Relaxed crystal structures

Zr2Nb2Rh (I4/mmm), relaxed in r2SCAN:
{"group": "I4/mmm", "cell": {"a": 3.339, "c": 16.76}, "sites": [["Zr", "4e", 0, 0, 0.4032], ["Nb", "4e", 0, 0, 0.2054], ["Rh", "2a", 0, 0, 0]]}

Nb6AlSb (Pm-3), relaxed in r2SCAN:
{"group": "Pm-3", "cell": {"a": 5.237}, "sites": [["Nb", "6f", 0.2429, 0, 0.5], ["Al", "1a", 0, 0, 0], ["Sb", "1b", 0.5, 0.5, 0.5]]}

Nb3Mo3Al2 (Pmm2), no spin, relaxed in r2SCAN:
{"group": "Pmm2", "cell": {"a": 5.06, "b": 5.071, "c": 5.053}, "sites": [["Al", "1a", 0, 0, 0], ["Al", "1d", 0.5, 0.5, 0.5057], ["Nb", "2e", 0.2531, 0, 0.5026], ["Mo", "2h", 0.5, 0.249, 0.001], ["Nb", "1b", 0, 0.5, 0.2495], ["Mo", "1b", 0, 0.5, 0.7527]]}
